Relaxed crystal structures

LiCuAl2Si (P3m1), relaxed in r2SCAN:
{"group": "P3m1", "cell": {"a": 4.079, "c": 5.504}, "sites": [["Al", "1a", 0, 0, 0], ["Cu", "1b", "1/3", "2/3", 0.1582], ["Al", "1c", "2/3", "1/3", 0.3225], ["Li", "1b", "1/3", "2/3", 0.6196], ["Si", "1c", "2/3", "1/3", 0.801]]}

LiCuAl2Si (R3m), no spin, relaxed in r2SCAN:
{"group": "R3m", "cell": {"a": 4.082, "c": 19.853}, "sites": [["Si", "3a", 0, 0, 0], ["Al", "3a", 0, 0, 0.1331], ["Li", "3a", 0, 0, 0.3805], ["Cu", "3a", 0, 0, 0.508], ["Al", "3a", 0, 0, 0.6312]]}

Li2CuSiP (Amm2), relaxed in r2SCAN:
{"group": "Amm2", "cell": {"a": 3.968, "b": 3.427, "c": 11.593}, "sites": [["Cu", "2a", 0, 0, 0], ["Si", "2a", 0, 0, 0.1891], ["P", "2a", 0, 0, 0.8133], ["Li", "2b", 0.5, 0, 0.3662], ["Li", "2b", 0.5, 0, 0.6242]]}

Li2CuSiP (Imm2), relaxed in r2SCAN:
{"group": "Imm2", "cell": {"a": 3.788, "b": 3.804, "c": 10.211}, "sites": [["Li", "2a", 0, 0, 0], ["Si", "2a", 0, 0, 0.3809], ["P", "2a", 0, 0, 0.5929], ["Cu", "2b", 0, 0.5, 0.2368], ["Li", "2b", 0, 0.5, 0.7251]]}

LiMgCuSi2 (I-4m2), relaxed in r2SCAN:
{"group": "I-4m2", "cell": {"a": 3.804, "c": 10.621}, "sites": [["Mg", "2a", 0, 0, 0], ["Si", "4e", 0, 0, 0.393], ["Cu", "2c", 0, 0.5, 0.25], ["Li", "2d", 0, 0.5, 0.75]]}

LiCaCuSi2 (I-4m2), relaxed in r2SCAN:
{"group": "I-4m2", "cell": {"a": 4.077, "c": 10.206}, "sites": [["Ca", "2a", 0, 0, 0], ["Si", "4e", 0, 0, 0.3866], ["Cu", "2c", 0, 0.5, 0.25], ["Li", "2d", 0, 0.5, 0.75]]}

Li2CuSiP (Amm2), relaxed in PBE:
{"group": "Amm2", "cell": {"a": 3.824, "b": 3.735, "c": 9.979}, "sites": [["Cu", "2b", 0.5, 0, 0], ["Si", "2a", 0, 0, 0.1473], ["P", "2a", 0, 0, 0.8277], ["Li", "2b", 0.5, 0, 0.3401], ["Li", "2b", 0.5, 0, 0.6594]]}

Li2CuSiP (Pmm2), relaxed in r2SCAN:
{"group": "Pmm2", "cell": {"a": 3.986, "b": 4.271, "c": 5.142}, "sites": [["Cu", "1a", 0, 0, 0], ["Si", "1b", 0, 0.5, 0.157], ["P", "1c", 0.5, 0, 0.8204], ["Li", "1a", 0, 0, 0.5005], ["Li", "1d", 0.5, 0.5, 0.5952]]}

Li2CuSiP (R3m), relaxed in PBE:
{"group": "R3m", "cell": {"a": 4.052, "c": 15.804}, "sites": [["P", "3a", 0, 0, 0], ["Si", "3a", 0, 0, 0.1414], ["Li", "3a", 0, 0, 0.3921], ["Li", "3a", 0, 0, 0.6012], ["Cu", "3a", 0, 0, 0.8521]]}

LiMgCuSi2 (R3m), relaxed in PBE:
{"group": "R3m", "cell": {"a": 4.179, "c": 16.255}, "sites": [["Si", "3a", 0, 0, 0], ["Si", "3a", 0, 0, 0.1516], ["Mg", "3a", 0, 0, 0.4042], ["Li", "3a", 0, 0, 0.591], ["Cu", "3a", 0, 0, 0.8535]]}
